Relaxed structures: Fd-3m LaNi2(100) on Pnma Co2Si(100)

2 cells of LaNi2(100) on 2 of Co2Si(100), with [010] along [001]; the film is strained by +0.6% and −4.0% in the plane and +2.7% along its normal. The learned potential PET-MAD placed the film on the substrate, for up to three pairs of terminations. DFT then relaxed up to 6 Å on each side of the interface, with the rest of the substrate held and the rest of the film rigid, and the same atoms of each slab alone.

The interface (40 Co, 14 La, 28 Ni and 20 Si atoms), relaxed in r2SCAN+rVV10:
102
Lattice="0 6.9824 0 -7.3186 0 0 0 0 38.4" pbc="T T F"
Co -6.405 0.477 6.99
Co -2.746 0.477 6.99
Si -6.402 2.716 7.117
Si -2.743 2.716 7.117
Si -4.576 6.288 7.578
Si -0.916 6.288 7.578
Co -4.572 3.939 7.726
Co -0.913 3.939 7.726
Co -4.575 1.61 8.227
Co -0.915 1.61 8.227
Co -6.405 5.402 8.573
Co -2.745 5.402 8.573
Si -6.403 0.704 9.332
Si -2.744 0.704 9.332
Co -6.404 3.042 9.34
Co -2.745 3.042 9.34
Si -4.573 4.23 9.939
Si -0.914 4.23 9.939
Co -4.575 6.541 9.977
Co -0.916 6.541 9.977
Co -4.574 1.945 10.649
Co -0.915 1.945 10.649
Co -6.404 5.035 11.009
Co -2.745 5.035 11.009
Co -6.404 0.446 11.628
Co -2.745 0.446 11.628
Si -6.403 2.755 11.778
Si -2.744 2.755 11.778
Si -4.574 6.244 12.259
Si -0.915 6.244 12.259
Co -4.574 3.944 12.386
Co -0.915 3.944 12.386
Co -4.569 1.509 13.023
Co -0.921 1.509 13.032
Co -6.407 5.455 13.422
Co -2.739 5.463 13.417
Co -6.404 3.029 14.05
Co -2.745 3.039 13.996
Si -6.409 0.74 14.172
Si -2.74 0.748 14.211
Si -4.564 4.23 14.643
Si -0.916 4.218 14.655
Co -4.566 6.538 14.771
Co -0.922 6.524 14.814
Co -4.498 1.987 15.418
Co -1 1.974 15.433
Co -6.393 5.048 15.81
Co -2.732 5 15.787
Co -6.41 0.422 16.405
Si -6.43 2.701 16.45
Co -2.734 0.448 16.496
Co -4.602 3.954 17.037
Si -4.581 6.254 17.03
Si -2.731 2.664 17.139
Co -0.868 3.925 17.066
Si -0.91 6.196 17.134
Co -4.715 1.576 17.744
Co -0.82 1.48 17.794
Co -2.81 5.16 18.11
Co -6.307 5.433 18.276
Ni -6.192 3.098 18.692
Ni -6.417 0.705 19.2
Ni -3.9 3.461 19.28
Ni -1.041 6.433 19.41
La -3.622 0.281 19.686
La -1.028 3.451 19.83
Ni -5.033 4.497 21.049
Ni -6.687 6.115 21.059
Ni -1.263 0.948 21.301
Ni -3.088 2.674 21.398
La -5.85 1.907 21.617
La -2.298 5.372 21.998
Ni -6.799 4.438 22.915
Ni -4.928 6.217 22.913
Ni -3.11 0.926 23.043
Ni -1.231 2.711 23.036
La -0.241 0.09 23.809
La -4.105 3.529 23.857
Ni -4.914 0.94 24.811
Ni -6.743 2.686 24.811
Ni -1.254 4.431 24.811
Ni -3.084 6.177 24.811
La -2.169 1.813 25.745
La -5.828 5.304 25.745
Ni -6.719 0.923 26.673
Ni -4.894 2.657 26.679
Ni -3.06 4.414 26.673
Ni -1.235 6.148 26.679
La -0.266 3.483 27.571
La -3.925 6.974 27.571
Ni -1.231 0.911 28.513
Ni -4.89 4.402 28.513
Ni -3.114 2.716 28.556
Ni -6.773 6.207 28.556
La -5.747 1.726 29.517
La -2.088 5.217 29.517
Ni -3.075 0.941 30.275
Ni -1.288 2.683 30.276
Ni -6.734 4.433 30.275
Ni -4.948 6.174 30.276
La -0.868 0.595 31.532
La -4.527 4.087 31.532

The strained slab of Fd-3m LaNi2(100) alone (14 La and 28 Ni atoms), relaxed in r2SCAN+rVV10:
42
Lattice="0 6.9824 0 -7.3186 0 0 0 0 25.6" pbc="T T F"
La -4.016 0.075 6.75
Ni -6.793 0.961 6.791
Ni -4.884 2.676 6.79
La -0.357 3.566 6.75
Ni -3.134 4.452 6.791
Ni -1.224 6.167 6.79
Ni -1.314 0.999 8.368
Ni -3.042 2.637 8.362
Ni -4.973 4.49 8.368
Ni -6.701 6.128 8.362
La -5.845 1.828 9.187
La -2.186 5.319 9.187
Ni -3.105 0.944 10.171
Ni -1.261 2.697 10.173
Ni -6.765 4.435 10.171
Ni -4.921 6.188 10.173
La -0.343 0.067 11.091
La -4.002 3.559 11.091
Ni -4.916 0.944 12.041
Ni -6.745 2.689 12.041
Ni -1.256 4.435 12.041
Ni -3.086 6.181 12.041
La -2.171 1.817 12.976
La -5.83 5.308 12.976
Ni -6.721 0.926 13.903
Ni -4.896 2.661 13.909
Ni -3.062 4.417 13.903
Ni -1.237 6.152 13.909
La -0.268 3.486 14.801
La -3.927 6.977 14.801
Ni -1.233 0.914 15.743
Ni -4.892 4.405 15.743
Ni -3.116 2.72 15.786
Ni -6.775 6.211 15.786
La -5.749 1.73 16.747
La -2.09 5.221 16.747
Ni -3.077 0.945 17.505
Ni -1.29 2.686 17.507
Ni -6.736 4.436 17.505
Ni -4.95 6.178 17.507
La -0.87 0.599 18.762
La -4.529 4.09 18.762

The interface (40 Co, 14 La, 28 Ni and 20 Si atoms), relaxed in r2SCAN+rVV10:
102
Lattice="0 6.9824 0 -7.3186 0 0 0 0 38.4" pbc="T T F"
Co -6.405 0.477 6.716
Co -2.746 0.477 6.716
Si -6.402 2.716 6.843
Si -2.743 2.716 6.843
Si -4.576 6.288 7.304
Si -0.916 6.288 7.304
Co -4.572 3.939 7.452
Co -0.913 3.939 7.452
Co -4.575 1.61 7.953
Co -0.915 1.61 7.953
Co -6.405 5.402 8.299
Co -2.745 5.402 8.299
Si -6.403 0.704 9.059
Si -2.744 0.704 9.059
Co -6.404 3.042 9.066
Co -2.745 3.042 9.066
Si -4.573 4.23 9.665
Si -0.914 4.23 9.665
Co -4.575 6.541 9.703
Co -0.916 6.541 9.703
Co -4.574 1.945 10.375
Co -0.915 1.945 10.375
Co -6.404 5.035 10.735
Co -2.745 5.035 10.735
Co -6.404 0.446 11.354
Co -2.745 0.446 11.354
Si -6.403 2.755 11.504
Si -2.744 2.755 11.504
Si -4.574 6.244 11.985
Si -0.915 6.244 11.985
Co -4.574 3.944 12.113
Co -0.915 3.944 12.113
Co -4.58 1.516 12.741
Co -0.908 1.517 12.752
Co -2.743 5.445 13.144
Co -6.407 5.463 13.137
Si -2.736 0.719 13.84
Co -6.406 3.043 13.752
Co -2.744 3.028 13.78
Si -6.411 0.739 13.89
Si -4.572 4.244 14.377
Si -0.921 4.222 14.399
Co -4.572 6.545 14.496
Co -0.915 6.524 14.541
Co -4.609 1.982 15.111
Co -0.879 1.979 15.159
Co -6.423 5.023 15.498
Co -2.731 5.071 15.538
Co -6.429 0.409 16.149
Co -2.717 0.501 16.091
Si -2.722 2.788 16.262
Si -6.42 2.683 16.423
Co -4.577 3.961 16.751
Si -4.548 6.286 16.777
Co -0.924 3.985 16.897
Si -0.94 6.29 16.938
Co -4.502 1.587 17.401
Co -0.985 1.591 17.546
Co -6.341 5.258 17.838
Co -2.803 5.391 17.935
Ni -2.838 0.515 18.615
Ni -6.282 3.096 18.619
La -6.192 0.343 19.142
La -3.115 3.298 19.231
Ni -5.492 4.507 20.427
La -0.899 5.226 20.429
Ni -3.699 6.089 20.421
Ni -1.769 0.955 20.585
Ni -0.102 2.587 20.574
La -4.61 1.731 21.493
Ni -3.675 4.372 22.225
Ni -5.534 6.169 22.239
Ni -0.015 0.856 22.308
Ni -1.877 2.696 22.301
La -6.552 3.683 23.07
La -2.609 6.826 23.064
Ni -5.493 0.915 24.109
Ni -3.706 2.638 24.095
Ni -1.866 4.383 24.088
Ni -0.005 6.143 24.093
La -0.938 1.78 25.035
La -4.597 5.271 25.035
Ni -3.699 0.925 25.94
Ni -5.5 2.63 25.939
Ni -0.04 4.416 25.94
Ni -1.841 6.121 25.939
La -6.433 0.028 26.931
La -2.773 3.519 26.931
Ni -1.891 0.849 27.703
Ni -7.304 2.713 27.711
Ni -5.55 4.34 27.703
Ni -3.644 6.205 27.711
Ni -0.068 0.954 29.355
La -4.622 1.781 29.417
Ni -1.818 2.599 29.352
Ni -3.728 4.445 29.355
La -0.962 5.272 29.417
Ni -5.477 6.09 29.352
Ni -2.849 3.426 31.295
Ni -6.508 6.917 31.295
La -0.886 1.837 31.786
La -4.546 5.328 31.786

The strained slab of Fd-3m LaNi2(100) alone (14 La and 28 Ni atoms), relaxed in r2SCAN+rVV10:
42
Lattice="0 6.9824 0 -7.3186 0 0 0 0 25.92" pbc="T T F"
La -6.343 0.181 6.518
Ni -3.68 0.971 6.524
Ni -5.549 2.639 6.515
La -2.924 3.475 6.529
Ni -1.807 0.938 8.006
Ni -0.088 2.654 8.012
Ni -5.498 4.472 8.014
Ni -3.707 6.104 8.008
La -0.933 5.278 8.615
La -4.6 1.788 9.005
Ni -0.015 0.899 9.758
Ni -1.873 2.69 9.758
Ni -3.659 4.385 9.757
Ni -5.545 6.187 9.759
La -6.507 3.624 10.738
La -2.682 6.938 10.729
Ni -1.861 4.401 11.625
Ni -0.023 6.165 11.623
Ni -5.519 0.916 11.661
Ni -3.683 2.667 11.659
La -0.941 1.796 12.601
La -4.6 5.287 12.601
Ni -3.702 0.941 13.507
Ni -5.503 2.646 13.506
Ni -0.043 4.432 13.507
Ni -1.844 6.137 13.506
La -6.436 0.044 14.498
La -2.776 3.535 14.498
Ni -1.894 0.865 15.27
Ni -7.307 2.729 15.278
Ni -5.553 4.356 15.27
Ni -3.647 6.22 15.278
Ni -0.071 0.97 16.922
Ni -1.821 2.614 16.919
Ni -3.731 4.461 16.922
Ni -5.48 6.106 16.919
La -4.625 1.796 16.984
La -0.965 5.287 16.984
Ni -2.852 3.441 18.862
Ni -6.511 6.933 18.862
La -0.889 1.852 19.353
La -4.549 5.344 19.353

The interface (40 Co, 14 La, 28 Ni and 20 Si atoms), relaxed in r2SCAN+rVV10:
102
Lattice="0 6.9824 0 -7.3186 0 0 0 0 38.4" pbc="T T F"
Co -6.405 0.477 7.238
Co -2.746 0.477 7.238
Si -6.402 2.716 7.365
Si -2.743 2.716 7.365
Si -4.576 6.288 7.826
Si -0.916 6.288 7.826
Co -4.572 3.939 7.974
Co -0.913 3.939 7.974
Co -4.575 1.61 8.476
Co -0.915 1.61 8.476
Co -6.405 5.402 8.821
Co -2.745 5.402 8.821
Si -6.403 0.704 9.581
Si -2.744 0.704 9.581
Co -6.404 3.042 9.588
Co -2.745 3.042 9.588
Si -4.573 4.23 10.187
Si -0.914 4.23 10.187
Co -4.575 6.541 10.225
Co -0.916 6.541 10.225
Co -4.574 1.945 10.897
Co -0.915 1.945 10.897
Co -6.404 5.035 11.257
Co -2.745 5.035 11.257
Co -6.404 0.446 11.876
Co -2.745 0.446 11.876
Si -6.403 2.755 12.026
Si -2.744 2.755 12.026
Si -4.574 6.244 12.507
Si -0.915 6.244 12.507
Co -4.574 3.944 12.635
Co -0.915 3.944 12.635
Co -4.595 1.518 13.264
Co -0.902 1.522 13.275
Co -2.749 5.441 13.657
Co -6.405 5.461 13.67
Si -2.749 0.735 14.322
Co -6.412 3.042 14.268
Co -2.754 3.032 14.309
Si -6.41 0.756 14.444
Si -4.604 4.22 14.931
Si -0.905 4.224 14.908
Co -4.574 6.541 15.028
Co -0.923 6.546 15.022
Co -4.623 1.955 15.643
Co -0.891 1.949 15.677
Co -2.762 5.069 16.044
Co -6.412 5.115 16.06
Co -2.742 0.442 16.547
Co -6.433 0.479 16.711
Si -2.775 2.751 16.765
Co -0.844 3.874 17.197
Co -4.672 3.864 17.267
Si -4.58 6.167 17.342
Si -0.962 6.2 17.334
Si -6.427 2.597 17.829
Co -4.434 1.464 17.965
Co -1.172 1.577 18.101
Co -6.48 4.914 18.521
Co -2.765 0.161 18.923
La -2.702 4.499 19.188
La -6.52 0.176 19.622
Ni -0.087 3.144 20.092
Ni -1.855 1.546 20.561
La -4.665 2.477 20.692
Ni -5.533 4.988 20.787
Ni -3.806 6.721 20.909
La -1.131 5.768 21.653
Ni -0.133 1.532 22.345
Ni -2.025 3.27 22.353
Ni -3.818 4.969 22.548
Ni -5.675 6.787 22.539
La -6.451 3.914 23.195
La -3.029 0.852 23.268
Ni -5.683 1.524 24.294
Ni -3.83 3.296 24.317
Ni -1.988 5.032 24.304
Ni -0.209 6.768 24.271
La -1.102 2.414 25.205
La -4.761 5.905 25.205
Ni -3.846 1.541 26.139
Ni -5.676 3.287 26.139
Ni -0.187 5.033 26.139
Ni -2.016 6.778 26.139
La -6.591 0.665 27.082
La -2.932 4.156 27.082
Ni -2.033 1.518 27.991
Ni -0.171 3.307 27.988
Ni -5.692 5.009 27.991
Ni -3.83 6.798 27.988
La -4.761 2.414 28.963
La -1.102 5.906 28.963
Ni -0.227 1.593 29.759
Ni -1.969 3.232 29.758
Ni -3.886 5.085 29.759
Ni -5.628 6.723 29.758
La -2.924 0.677 31.343
Ni -5.695 1.552 31.343
Ni -3.814 3.268 31.341
La -6.583 4.168 31.343
Ni -2.036 5.043 31.343
Ni -0.154 6.76 31.341

The strained slab of Fd-3m LaNi2(100) alone (14 La and 28 Ni atoms), relaxed in r2SCAN+rVV10:
42
Lattice="0 6.9824 0 -7.3186 0 0 0 0 25.92" pbc="T T F"
La -5.321 5.213 6.494
La -0.028 1.001 7.604
La -2.007 5.034 8.16
Ni -4.072 6.896 8.54
Ni -2.104 1.663 8.679
Ni -0.122 3.364 8.701
Ni -5.942 5.336 8.711
La -4.728 2.586 9.317
Ni -5.789 0.092 10.384
Ni -2.145 3.446 10.432
Ni -3.993 5.116 10.367
Ni -0.223 1.696 10.483
La -2.767 0.492 11.062
La -6.905 4.56 11.157
Ni -5.706 1.733 12.227
Ni -3.967 3.385 12.21
Ni -2.127 5.132 12.297
Ni -0.24 6.981 12.329
La -1.202 2.548 13.149
La -4.861 6.04 13.149
Ni -3.946 1.676 14.083
Ni -5.776 3.421 14.083
Ni -0.287 5.167 14.083
Ni -2.117 6.912 14.083
La -6.692 0.799 15.026
La -3.032 4.291 15.026
Ni -2.133 1.652 15.936
Ni -0.272 3.441 15.932
Ni -5.793 5.143 15.936
Ni -3.931 6.932 15.932
La -4.862 2.549 16.907
La -1.202 6.04 16.907
Ni -0.327 1.728 17.703
Ni -2.069 3.366 17.703
Ni -3.987 5.219 17.703
Ni -5.728 6.858 17.703
La -3.025 0.811 19.287
Ni -5.796 1.686 19.287
Ni -3.914 3.403 19.285
La -6.684 4.302 19.287
Ni -2.136 5.177 19.287
Ni -0.255 6.894 19.285
